Relaxed crystal structures

Th3SnGe (Cmmm), relaxed in r2SCAN:
{"group": "Cmmm", "cell": {"a": 11.611, "b": 11.732, "c": 4.207}, "sites": [["Th", "4e", 0.25, 0.25, 0], ["Th", "4h", 0.1643, 0, 0.5], ["Th", "4j", 0, 0.3143, 0.5], ["Sn", "4g", 0.3741, 0, 0], ["Ge", "4i", 0, 0.1249, 0]]}

ThSn (Cmcm), no spin, relaxed in r2SCAN:
{"group": "Cmcm", "cell": {"a": 4.469, "b": 11.752, "c": 4.623}, "sites": [["Th", "4c", 0, 0.1345, 0.25], ["Sn", "4c", 0, 0.4066, 0.25]]}

Th2Ni2Sn (Cmmm), relaxed in r2SCAN:
{"group": "Cmmm", "cell": {"a": 4.24, "b": 14.035, "c": 3.688}, "sites": [["Th", "4j", 0, 0.36, 0.5], ["Ni", "4i", 0, 0.1956, 0], ["Sn", "2a", 0, 0, 0]]}

Th2Ru2Sn (Cmmm), no spin, relaxed in r2SCAN:
{"group": "Cmmm", "cell": {"a": 3.959, "b": 15.411, "c": 3.844}, "sites": [["Th", "4j", 0, 0.3548, 0.5], ["Ru", "4i", 0, 0.1762, 0], ["Sn", "2a", 0, 0, 0]]}

Th3Sn2N (P4/mbm), relaxed in r2SCAN:
{"group": "P4/mbm", "cell": {"a": 8.156, "c": 4.65}, "sites": [["Th", "2a", 0, 0, 0], ["Th", "4h", 0.1774, 0.6774, 0.5], ["Sn", "4g", 0.3746, 0.8746, 0], ["N", "2b", 0, 0, 0.5]]}

Th3Sn2C (P4/mbm), no spin, relaxed in r2SCAN:
{"group": "P4/mbm", "cell": {"a": 8.12, "c": 4.759}, "sites": [["Th", "2a", 0, 0, 0], ["Th", "4h", 0.1793, 0.6793, 0.5], ["Sn", "4g", 0.375, 0.875, 0], ["C", "2b", 0, 0, 0.5]]}

ThSnTe (P4/nmm), relaxed in r2SCAN:
{"group": "P4/nmm", "origin": 2, "cell": {"a": 4.354, "c": 9.48}, "sites": [["Th", "2c", 0.25, 0.25, 0.2679], ["Sn", "2a", 0.75, 0.25, 0], ["Te", "2c", 0.25, 0.25, 0.6256]]}

ThSnI (P4/nmm), relaxed in r2SCAN:
{"group": "P4/nmm", "origin": 2, "cell": {"a": 4.297, "c": 10.592}, "sites": [["Th", "2c", 0.25, 0.25, 0.2278], ["Sn", "2a", 0.75, 0.25, 0], ["I", "2c", 0.25, 0.25, 0.6313]]}

ThNBr (P4/nmm), no spin, relaxed in r2SCAN:
{"group": "P4/nmm", "origin": 2, "cell": {"a": 4.071, "c": 8.145}, "sites": [["Th", "2c", 0.25, 0.25, 0.1422], ["N", "2a", 0.75, 0.25, 0], ["Br", "2c", 0.25, 0.25, 0.6486]]}

Th2SnN2Br (P4/nmm), relaxed in r2SCAN:
{"group": "P4/nmm", "origin": 2, "cell": {"a": 4.17, "c": 15.66}, "sites": [["Sn", "2a", 0.75, 0.25, 0], ["Th", "2c", 0.25, 0.25, 0.8108], ["N", "4f", 0.75, 0.25, 0.2594], ["Th", "2c", 0.25, 0.25, 0.3314], ["Br", "2c", 0.25, 0.25, 0.5645]]}

Th2SnN2Br (P4/nmm), no spin, relaxed in r2SCAN:
{"group": "P4/nmm", "origin": 2, "cell": {"a": 4.098, "c": 16.224}, "sites": [["Sn", "2c", 0.25, 0.25, 0.0343], ["Th", "2c", 0.25, 0.25, 0.815], ["N", "4f", 0.75, 0.25, 0.2548], ["Th", "2c", 0.25, 0.25, 0.3255], ["Br", "2c", 0.25, 0.25, 0.571]]}

Th2SnN2Br (I4/mmm), relaxed in r2SCAN:
{"group": "I4/mmm", "cell": {"a": 4.169, "c": 31.315}, "sites": [["Sn", "4c", 0, 0.5, 0], ["Th", "4e", 0, 0, 0.0944], ["N", "8g", 0, 0.5, 0.1296], ["Th", "4e", 0, 0, 0.3344], ["Br", "4e", 0, 0, 0.2177]]}
